Relaxed structures from a DFT study of Y on Al's site at the 1/2⟨110⟩ edge dislocation in Al (Fm-3m)

They can include metastable forms and reference structures, such as a clean host or a free molecule. Learned potentials proposed many of the starting structures, and made any amorphous part.

The defect in the dipole's cell (Al743Y), relaxed in PBEsol with the first 508 atoms held:
744
Lattice="44.2214 0 0 0.0733 27.8419 2.4589 0 0 9.8355" pbc="T T T"
Al 5.705 1.381 0.748
Al 17.616 1.38 0.744
Al 8.663 1.494 0.717
Al 11.652 1.538 0.703
Al 14.649 1.497 0.713
Al 23.516 1.069 0.798
Al 44.054 1.094 0.795
Al 2.763 1.239 0.775
Al 20.571 1.227 0.774
Al 29.549 7.71 0.784
Al 32.38 7.662 0.786
Al 35.214 7.672 0.785
Al 38.047 7.735 0.78
Al 26.724 7.805 0.781
Al 40.875 7.838 0.775
Al 23.913 7.932 0.781
Al 43.688 7.966 0.775
Al 2.254 8.104 0.787
Al 21.132 8.079 0.795
Al 18.395 8.247 0.841
Al 4.997 8.258 0.827
Al 7.69 8.405 0.917
Al 15.707 8.394 0.939
Al 10.361 8.413 1.019
Al 13.035 8.398 1.031
Al 7.086 3.719 1.524
Al 16.238 3.718 1.517
Al 10.112 3.793 1.476
Al 13.195 3.79 1.47
Al 25.085 3.265 1.61
Al 42.499 3.298 1.605
Al 1.188 3.435 1.587
Al 22.164 3.411 1.589
Al 4.118 3.578 1.564
Al 19.221 3.568 1.561
Al 30.992 10.008 1.591
Al 33.796 9.988 1.591
Al 36.602 10.023 1.591
Al 28.193 10.083 1.593
Al 39.405 10.11 1.591
Al 25.406 10.202 1.598
Al 42.198 10.234 1.595
Al 0.751 10.38 1.605
Al 22.637 10.352 1.61
Al 3.505 10.539 1.625
Al 19.889 10.521 1.634
Al 22.864 17.443 1.628
Al 0.529 17.454 1.637
Al 3.306 17.599 1.646
Al 20.097 17.596 1.641
Al 6.101 17.719 1.649
Al 17.312 17.719 1.646
Al 8.904 17.8 1.65
Al 11.71 17.828 1.65
Al 14.514 17.8 1.649
Al 6.241 10.697 1.658
Al 17.155 10.689 1.668
Al 8.977 10.79 1.696
Al 11.7 10.8 1.716
Al 14.421 10.78 1.704
Al 11.655 6.036 2.095
Al 8.524 6.027 2.199
Al 14.783 6.018 2.173
Al 5.454 5.922 2.335
Al 17.883 5.912 2.322
Al 32.364 5.342 2.441
Al 29.497 5.393 2.436
Al 35.23 5.352 2.439
Al 38.097 5.42 2.431
Al 26.625 5.492 2.425
Al 40.967 5.527 2.42
Al 23.745 5.62 2.411
Al 43.842 5.652 2.407
Al 2.512 5.784 2.388
Al 20.845 5.761 2.386
Al 26.855 12.482 2.41
Al 40.745 12.508 2.413
Al 24.095 12.63 2.425
Al 43.51 12.657 2.426
Al 2.047 12.819 2.445
Al 21.346 12.799 2.448
Al 1.468 26.739 2.443
Al 22.008 26.727 2.445
Al 4.394 26.88 2.424
Al 19.069 26.879 2.423
Al 7.321 27.003 2.404
Al 16.133 27.007 2.401
Al 4.802 12.976 2.467
Al 18.598 12.964 2.473
Al 7.563 13.094 2.491
Al 10.326 13.146 2.512
Al 13.083 13.143 2.515
Al 15.841 13.085 2.497
Al 1.818 19.867 2.466
Al 21.592 19.866 2.459
Al 4.633 19.992 2.464
Al 18.784 19.995 2.46
Al 7.463 20.091 2.46
Al 10.297 20.148 2.455
Al 13.13 20.15 2.454
Al 15.961 20.096 2.456
Al 22.045 1.147 3.245
Al 1.297 1.166 3.244
Al 4.233 1.311 3.221
Al 19.095 1.305 3.219
Al 7.181 1.444 3.191
Al 16.135 1.446 3.186
Al 10.153 1.526 3.166
Al 13.155 1.528 3.164
Al 30.964 7.679 3.245
Al 33.797 7.66 3.245
Al 36.631 7.697 3.241
Al 28.135 7.753 3.241
Al 39.463 7.782 3.236
Al 25.316 7.866 3.239
Al 42.284 7.9 3.233
Al 0.865 8.034 3.237
Al 22.517 8.003 3.244
Al 24.986 0.992 3.268
Al 3.632 8.179 3.261
Al 19.757 8.16 3.271
Al 6.349 8.34 3.325
Al 17.047 8.333 3.343
Al 0.611 15.098 3.266
Al 22.78 15.08 3.26
Al 20.027 15.244 3.281
Al 3.373 15.255 3.282
Al 6.145 15.385 3.292
Al 17.263 15.379 3.293
Al 8.927 15.467 3.3
Al 11.709 15.494 3.305
Al 14.488 15.464 3.302
Al 3.112 22.243 3.283
Al 20.329 22.245 3.282
Al 5.983 22.359 3.272
Al 8.851 22.444 3.263
Al 14.583 22.448 3.261
Al 17.453 22.364 3.269
Al 11.717 22.477 3.258
Al 9.027 8.428 3.433
Al 11.697 8.394 3.499
Al 14.37 8.41 3.452
Al 11.652 3.796 3.923
Al 2.65 3.506 4.036
Al 20.697 3.488 4.035
Al 17.735 3.647 4
Al 5.596 3.651 4.005
Al 8.59 3.769 3.958
Al 14.726 3.768 3.95
Al 32.394 9.991 4.05
Al 35.199 9.999 4.049
Al 38.005 10.061 4.05
Al 26.541 3.199 4.078
Al 41.047 3.233 4.072
Al 23.627 3.337 4.059
Al 43.952 3.366 4.055
Al 29.592 10.04 4.051
Al 26.798 10.138 4.054
Al 40.803 10.168 4.051
Al 24.019 10.274 4.062
Al 43.587 10.305 4.057
Al 21.261 10.434 4.079
Al 2.13 10.458 4.072
Al 4.874 10.62 4.099
Al 18.521 10.609 4.109
Al 15.787 10.747 4.146
Al 7.609 10.757 4.136
Al 1.915 17.529 4.102
Al 21.483 17.522 4.095
Al 4.702 17.663 4.107
Al 18.706 17.662 4.103
Al 7.502 17.765 4.108
Al 10.307 17.821 4.109
Al 13.113 17.821 4.108
Al 15.914 17.766 4.107
Al 1.567 24.467 4.101
Al 21.895 24.46 4.102
Al 4.472 24.598 4.084
Al 18.979 24.6 4.082
Al 7.372 24.71 4.068
Al 16.072 24.715 4.065
Al 10.271 24.779 4.057
Al 13.17 24.782 4.056
Al 10.341 10.801 4.169
Al 13.059 10.794 4.173
Al 10.096 6.039 4.586
Al 13.213 6.032 4.57
Al 6.968 5.985 4.738
Al 16.353 5.978 4.715
Al 19.376 5.836 4.822
Al 3.973 5.853 4.828
Al 11.724 27.094 4.846
Al 33.797 5.339 4.899
Al 28.062 5.438 4.89
Al 30.931 5.361 4.898
Al 36.663 5.38 4.894
Al 39.532 5.47 4.885
Al 25.187 5.554 4.878
Al 42.403 5.588 4.873
Al 1.063 5.718 4.858
Al 22.299 5.689 4.859
Al 25.473 12.552 4.875
Al 42.129 12.58 4.878
Al 0.669 12.738 4.894
Al 22.72 12.714 4.894
Al 3.424 12.899 4.914
Al 19.973 12.884 4.919
Al 6.181 13.042 4.938
Al 17.221 13.032 4.944
Al 3.223 19.931 4.925
Al 20.191 19.933 4.919
Al 6.047 20.046 4.921
Al 17.374 20.05 4.917
Al 8.88 20.126 4.916
Al 14.546 20.129 4.914
Al 11.713 20.156 4.913
Al 23.481 26.648 4.915
Al 44.226 26.667 4.911
Al 2.931 26.811 4.892
Al 20.538 26.804 4.893
Al 5.857 26.946 4.872
Al 17.601 26.947 4.871
Al 8.787 27.05 4.854
Al 14.664 27.054 4.852
Al 8.945 13.128 4.961
Al 14.462 13.121 4.967
Al 11.705 13.151 4.976
Al 8.663 1.494 5.635
Al 11.652 1.538 5.621
Al 14.649 1.497 5.631
Al 23.516 1.069 5.716
Al 44.054 1.094 5.713
Al 2.763 1.239 5.692
Al 20.571 1.227 5.692
Al 5.705 1.381 5.666
Al 17.616 1.38 5.662
Al 29.549 7.71 5.702
Al 32.38 7.662 5.704
Al 35.214 7.672 5.702
Al 38.047 7.735 5.698
Al 26.724 7.805 5.698
Al 40.875 7.838 5.693
Al 23.913 7.932 5.698
Al 43.688 7.966 5.693
Al 2.254 8.104 5.704
Al 21.132 8.079 5.712
Al 4.997 8.258 5.745
Al 24.154 14.994 5.707
Al 43.454 15.017 5.716
Al 1.99 15.178 5.734
Al 21.405 15.164 5.73
Al 4.758 15.325 5.746
Al 18.647 15.317 5.747
Al 1.674 22.179 5.749
Al 21.772 22.178 5.749
Al 4.548 22.304 5.736
Al 18.89 22.308 5.734
Al 7.418 22.407 5.726
Al 16.018 22.412 5.723
Al 10.284 22.468 5.719
Al 13.15 22.47 5.718
Al 18.395 8.247 5.759
Al 7.69 8.405 5.835
Al 7.536 15.433 5.756
Al 15.876 15.428 5.757
Al 10.318 15.488 5.762
Al 13.099 15.486 5.763
Al 10.361 8.413 5.937
Al 13.035 8.397 5.948
Al 15.707 8.394 5.856
Al 7.086 3.719 6.442
Al 16.238 3.718 6.435
Al 10.112 3.792 6.393
Al 13.195 3.789 6.388
Al 25.085 3.265 6.528
Al 42.499 3.298 6.522
Al 1.188 3.435 6.505
Al 22.164 3.411 6.507
Al 4.118 3.578 6.481
Al 19.221 3.568 6.479
Al 30.992 10.008 6.509
Al 33.796 9.988 6.508
Al 36.602 10.023 6.508
Al 28.193 10.083 6.511
Al 39.405 10.11 6.509
Al 25.406 10.202 6.516
Al 42.198 10.234 6.512
Al 0.751 10.38 6.522
Al 22.637 10.352 6.528
Al 3.505 10.539 6.543
Al 22.864 17.443 6.545
Al 20.435 24.532 6.55
Al 5.922 24.658 6.534
Al 17.525 24.662 6.532
Al 8.822 24.752 6.52
Al 11.72 24.79 6.514
Al 14.621 24.756 6.518
Al 19.889 10.521 6.552
Al 6.241 10.697 6.576
Al 17.155 10.689 6.586
Al 8.977 10.79 6.614
Al 11.7 10.8 6.634
Al 14.421 10.78 6.622
Al 0.529 17.454 6.555
Al 3.306 17.599 6.564
Al 20.097 17.596 6.559
Al 6.101 17.719 6.567
Al 17.312 17.719 6.564
Al 8.904 17.8 6.567
Al 11.71 17.828 6.567
Al 14.514 17.8 6.566
Al 3.02 24.534 6.551
Al 11.655 6.036 7.013
Al 8.525 6.027 7.116
Al 14.782 6.018 7.09
Al 17.883 5.912 7.24
Al 38.097 5.42 7.349
Al 26.625 5.492 7.343
Al 40.967 5.527 7.338
Al 23.745 5.62 7.328
Al 43.842 5.652 7.325
Al 2.512 5.784 7.306
Al 20.845 5.761 7.304
Al 5.454 5.922 7.253
Al 26.855 12.481 7.327
Al 40.745 12.508 7.331
Al 24.095 12.63 7.343
Al 43.51 12.657 7.344
Al 4.394 26.88 7.342
Al 19.069 26.879 7.341
Al 7.321 27.003 7.321
Al 16.133 27.007 7.319
Al 10.255 27.081 7.307
Al 13.195 27.084 7.307
Al 32.364 5.342 7.358
Al 29.497 5.393 7.354
Al 35.23 5.352 7.356
Al 2.047 12.819 7.362
Al 21.346 12.799 7.365
Al 4.802 12.976 7.385
Al 18.598 12.964 7.391
Al 7.563 13.094 7.408
Al 10.326 13.146 7.43
Al 13.083 13.143 7.433
Al 15.841 13.085 7.415
Al 1.818 19.867 7.383
Al 21.592 19.866 7.376
Al 4.633 19.992 7.382
Al 18.784 19.995 7.377
Al 7.463 20.091 7.377
Al 10.297 20.148 7.373
Al 13.13 20.15 7.372
Al 15.961 20.096 7.374
Al 1.468 26.739 7.361
Al 22.008 26.727 7.363
Al 4.233 1.311 8.139
Al 19.095 1.305 8.136
Al 7.181 1.444 8.108
Al 16.135 1.446 8.104
Al 10.153 1.526 8.083
Al 13.154 1.528 8.081
Al 24.986 0.992 8.185
Al 22.045 1.147 8.163
Al 1.297 1.166 8.161
Al 30.964 7.68 8.162
Al 33.797 7.66 8.162
Al 36.631 7.697 8.159
Al 28.135 7.753 8.158
Al 39.463 7.782 8.153
Al 25.316 7.866 8.156
Al 42.284 7.9 8.15
Al 0.865 8.034 8.155
Al 22.518 8.003 8.161
Al 3.632 8.179 8.178
Al 19.757 8.159 8.188
Al 6.349 8.34 8.242
Al 0.611 15.098 8.184
Al 22.78 15.08 8.178
Al 20.027 15.244 8.198
Al 3.373 15.255 8.199
Al 6.145 15.385 8.21
Al 17.263 15.379 8.211
Al 8.927 15.467 8.218
Al 11.709 15.494 8.223
Al 14.488 15.464 8.22
Al 3.112 22.243 8.201
Al 20.329 22.245 8.2
Al 5.983 22.359 8.19
Al 8.851 22.444 8.18
Al 14.583 22.448 8.178
Al 17.453 22.364 8.187
Al 11.717 22.477 8.176
Al 17.047 8.334 8.26
Al 9.026 8.428 8.35
Al 11.697 8.394 8.416
Al 14.37 8.41 8.369
Al 11.652 3.796 8.841
Al 17.735 3.647 8.917
Al 5.597 3.651 8.922
Al 8.59 3.769 8.875
Al 14.726 3.768 8.867
Al 26.541 3.199 8.996
Al 41.047 3.233 8.989
Al 23.627 3.337 8.976
Al 43.952 3.366 8.972
Al 2.649 3.506 8.953
Al 20.697 3.488 8.953
Al 29.592 10.04 8.968
Al 32.394 9.991 8.967
Al 35.199 9.999 8.967
Al 26.798 10.138 8.971
Al 38.005 10.061 8.967
Al 40.803 10.168 8.969
Al 24.019 10.274 8.979
Al 43.587 10.305 8.975
Al 21.261 10.434 8.996
Al 2.13 10.458 8.99
Al 4.874 10.62 9.017
Al 18.522 10.609 9.026
Al 1.915 17.529 9.019
Al 21.483 17.522 9.012
Al 4.702 17.663 9.024
Al 18.706 17.662 9.021
Al 7.502 17.765 9.025
Al 10.307 17.821 9.026
Al 13.113 17.821 9.025
Al 15.914 17.766 9.024
Al 1.567 24.467 9.018
Al 21.895 24.46 9.019
Al 4.472 24.598 9.001
Al 18.979 24.6 8.999
Al 7.372 24.71 8.985
Al 16.072 24.715 8.983
Al 10.271 24.779 8.975
Al 13.17 24.782 8.974
Al 15.787 10.747 9.063
Al 7.609 10.757 9.053
Al 10.341 10.801 9.086
Al 13.059 10.794 9.09
Al 10.095 6.039 9.503
Al 13.213 6.032 9.488
Al 16.352 5.978 9.631
Al 19.376 5.836 9.739
Al 3.973 5.853 9.745
Al 6.968 5.985 9.654
Al 33.797 5.339 9.816
Al 28.062 5.438 9.807
Al 30.931 5.361 9.815
Al 36.663 5.38 9.811
Al 39.532 5.47 9.802
Al 25.187 5.554 9.795
Al 42.403 5.588 9.79
Al 1.063 5.718 9.775
Al 22.299 5.689 9.777
Al 25.473 12.552 9.792
Al 42.129 12.58 9.795
Al 0.669 12.738 9.811
Al 22.72 12.714 9.812
Al 3.424 12.899 9.832
Al 19.973 12.884 9.837
Al 3.223 19.932 9.842
Al 20.191 19.933 9.836
Al 6.047 20.046 9.838
Al 17.374 20.05 9.834
Al 8.88 20.126 9.833
Al 14.546 20.129 9.831
Al 11.713 20.156 9.83
Al 23.481 26.648 9.833
Al 44.226 26.667 9.828
Al 2.931 26.811 9.81
Al 20.538 26.804 9.81
Al 5.857 26.946 9.79
Al 17.601 26.948 9.788
Al 8.787 27.05 9.771
Al 11.724 27.094 9.764
Al 14.664 27.054 9.77
Al 6.181 13.042 9.855
Al 17.221 13.032 9.861
Al 8.945 13.128 9.878
Al 14.462 13.122 9.884
Al 11.705 13.151 9.893
Al 24.154 14.994 10.624
Al 43.454 15.017 10.633
Al 21.405 15.164 10.648
Al 7.418 22.407 10.643
Al 16.018 22.412 10.64
Al 10.284 22.468 10.636
Al 13.15 22.47 10.635
Al 1.99 15.178 10.651
Al 4.758 15.325 10.664
Al 18.647 15.317 10.664
Al 7.536 15.433 10.673
Al 15.876 15.428 10.674
Al 10.318 15.488 10.68
Al 13.099 15.486 10.681
Al 1.674 22.179 10.666
Al 21.772 22.178 10.667
Al 4.548 22.304 10.654
Al 18.89 22.308 10.651
Al 17.525 24.662 11.449
Al 8.822 24.751 11.437
Al 11.72 24.79 11.431
Al 14.621 24.756 11.435
Al 3.02 24.534 11.468
Al 20.435 24.532 11.468
Al 5.922 24.658 11.452
Al 10.255 27.081 12.225
Al 13.195 27.084 12.224
Al 32.332 0.715 0.83
Al 35.268 0.732 0.828
Al 29.382 0.811 0.829
Al 38.212 0.846 0.822
Al 26.45 0.925 0.814
Al 41.136 0.962 0.808
Al 31.067 17.007 1.544
Al 33.798 3.024 1.631
Al 27.994 3.145 1.625
Al 30.902 3.054 1.63
Al 36.694 3.078 1.626
Al 39.599 3.179 1.619
Al 33.793 16.903 1.56
Al 36.532 17.012 1.565
Al 28.341 17.114 1.583
Al 39.256 17.148 1.608
Al 25.61 17.278 1.608
Al 41.993 17.303 1.627
Al 32.451 19.291 2.318
Al 29.794 19.409 2.334
Al 32.403 12.312 2.401
Al 35.19 12.319 2.403
Al 29.621 12.369 2.403
Al 37.974 12.388 2.408
Al 35.134 19.238 2.376
Al 37.791 19.435 2.404
Al 27.111 19.559 2.408
Al 40.489 19.591 2.444
Al 24.373 19.716 2.445
Al 43.246 19.729 2.46
Al 30.846 26.335 2.51
Al 33.885 26.263 2.493
Al 27.897 26.433 2.485
Al 36.903 26.366 2.499
Al 39.839 26.473 2.475
Al 24.945 26.575 2.466
Al 42.771 26.603 2.459
Al 33.796 14.623 3.216
Al 31.033 14.665 3.205
Al 36.563 14.676 3.218
Al 28.273 14.765 3.216
Al 39.326 14.789 3.231
Al 25.525 14.913 3.238
Al 30.876 0.741 3.281
Al 33.8 0.709 3.284
Al 36.724 0.771 3.276
Al 27.916 0.864 3.282
Al 39.675 0.901 3.273
Al 42.597 1.027 3.26
Al 42.078 14.939 3.251
Al 26.116 21.967 3.337
Al 41.592 21.987 3.319
Al 0.245 22.112 3.295
Al 23.21 22.106 3.298
Al 29.092 21.831 3.41
Al 38.68 21.858 3.362
Al 35.777 21.696 3.546
Al 32.079 21.715 3.635
Al 29.703 17.042 4.023
Al 32.436 16.961 4.011
Al 35.158 16.952 4.031
Al 33.919 23.84 4.047
Al 32.353 3.027 4.089
Al 35.243 3.039 4.087
Al 29.453 3.088 4.085
Al 38.143 3.119 4.078
Al 37.895 17.063 4.052
Al 26.975 17.19 4.054
Al 40.625 17.222 4.078
Al 24.24 17.362 4.078
Al 43.369 17.38 4.091
Al 27.768 24.161 4.14
Al 39.963 24.2 4.127
Al 24.812 24.312 4.123
Al 42.891 24.333 4.117
Al 30.726 24.055 4.209
Al 37.028 24.084 4.188
Al 31.111 19.336 4.779
Al 33.784 19.344 4.75
Al 36.466 19.328 4.843
Al 28.449 19.468 4.837
Al 31.011 12.334 4.861
Al 33.796 12.305 4.864
Al 36.583 12.346 4.864
Al 28.235 12.419 4.864
Al 39.362 12.444 4.869
Al 39.14 19.504 4.891
Al 25.744 19.639 4.888
Al 41.865 19.66 4.914
Al 0.419 19.797 4.924
Al 22.985 19.792 4.914
Al 32.404 26.232 4.935
Al 35.359 26.256 4.933
Al 38.369 26.412 4.942
Al 26.425 26.498 4.932
Al 41.303 26.534 4.924
Al 29.372 26.375 4.956
Al 32.336 0.719 5.74
Al 35.263 0.736 5.737
Al 29.392 0.801 5.737
Al 38.204 0.836 5.73
Al 26.45 0.927 5.734
Al 41.136 0.963 5.727
Al 32.412 14.636 5.666
Al 35.181 14.637 5.677
Al 29.65 14.704 5.667
Al 37.946 14.725 5.683
Al 26.899 14.834 5.688
Al 40.7 14.863 5.704
Al 27.609 21.892 5.834
Al 40.12 21.92 5.8
Al 24.658 22.036 5.772
Al 43.029 22.048 5.764
Al 37.157 21.79 5.915
Al 33.923 21.739 5.989
Al 30.633 21.773 5.99
Al 33.798 3.023 6.549
Al 27.995 3.143 6.54
Al 30.904 3.05 6.547
Al 36.692 3.073 6.542
Al 39.598 3.177 6.534
Al 31.066 16.991 6.476
Al 33.793 16.965 6.458
Al 36.526 17.001 6.501
Al 28.339 17.11 6.498
Al 39.256 17.146 6.525
Al 25.608 17.277 6.525
Al 41.995 17.303 6.544
Al 32.342 23.988 6.6
Al 35.446 24.011 6.597
Al 29.245 24.099 6.627
Al 38.494 24.138 6.604
Al 26.29 24.234 6.59
Al 41.425 24.265 6.579
Al 0.122 24.399 6.569
Al 23.349 24.386 6.572
Al 35.108 19.343 7.216
Al 32.449 19.357 7.178
Al 32.403 12.307 7.318
Al 35.189 12.314 7.321
Al 29.62 12.367 7.32
Al 37.975 12.387 7.325
Al 29.789 19.397 7.272
Al 37.771 19.434 7.337
Al 27.104 19.553 7.327
Al 40.482 19.589 7.367
Al 24.37 19.716 7.363
Al 43.244 19.728 7.38
Al 30.875 26.309 7.396
Al 33.881 26.251 7.402
Al 36.878 26.345 7.389
Al 27.889 26.435 7.401
Al 39.845 26.474 7.389
Al 24.946 26.572 7.383
Al 42.77 26.602 7.376
Al 31.023 14.648 8.121
Al 33.796 14.629 8.125
Al 36.569 14.662 8.137
Al 28.273 14.768 8.138
Al 33.8 0.718 8.202
Al 30.857 0.754 8.205
Al 36.741 0.782 8.201
Al 27.921 0.861 8.195
Al 39.671 0.899 8.188
Al 42.597 1.028 8.179
Al 39.322 14.797 8.153
Al 25.526 14.914 8.155
Al 42.075 14.942 8.168
Al 26.121 21.962 8.247
Al 41.58 21.984 8.231
Al 0.243 22.111 8.214
Al 23.211 22.106 8.217
Al 35.541 21.808 8.346
Al 38.632 21.867 8.308
Al 29.139 21.833 8.376
Al 32.287 21.8 8.385
Al 32.407 16.939 8.912
Al 35.177 16.95 8.926
Al 29.7 17.053 8.95
Al 32.35 3.025 9.012
Al 35.245 3.037 9.009
Al 29.448 3.094 9.003
Al 38.146 3.124 8.998
Al 37.891 17.083 8.975
Al 26.974 17.193 8.973
Al 40.62 17.229 8.996
Al 24.239 17.36 8.997
Al 43.368 17.378 9.011
Al 37.003 24.09 9.04
Al 39.972 24.208 9.05
Al 24.815 24.309 9.036
Al 42.888 24.331 9.031
Al 33.896 24.028 9.105
Al 30.765 24.056 9.056
Al 27.758 24.168 9.063
Al 33.769 19.148 9.608
Al 31.157 19.44 9.676
Al 36.38 19.453 9.747
Al 31.009 12.327 9.779
Al 33.796 12.311 9.778
Al 36.584 12.339 9.783
Al 28.234 12.421 9.781
Al 39.363 12.446 9.786
Al 28.463 19.468 9.753
Al 39.098 19.519 9.806
Al 25.747 19.635 9.807
Al 41.854 19.658 9.831
Al 0.414 19.796 9.841
Al 22.988 19.792 9.832
Al 41.309 26.537 9.844
Al 32.361 26.29 9.859
Al 35.398 26.31 9.854
Al 29.373 26.373 9.86
Al 38.371 26.413 9.851
Al 26.419 26.501 9.852
Al 32.406 14.633 10.581
Al 35.185 14.639 10.588
Al 29.648 14.707 10.587
Al 37.949 14.724 10.602
Al 26.897 14.834 10.604
Al 40.702 14.863 10.618
Al 27.589 21.894 10.739
Al 40.134 21.925 10.71
Al 24.661 22.035 10.688
Al 43.025 22.047 10.679
Al 37.141 21.844 10.803
Al 30.678 21.826 10.878
Y 33.908 21.689 11.024
Al 29.244 24.106 11.522
Al 35.583 24.098 11.544
Al 38.505 24.148 11.512
Al 26.279 24.24 11.511
Al 41.437 24.269 11.502
Al 0.12 24.399 11.483
Al 23.352 24.385 11.487
Al 32.204 24.088 11.567
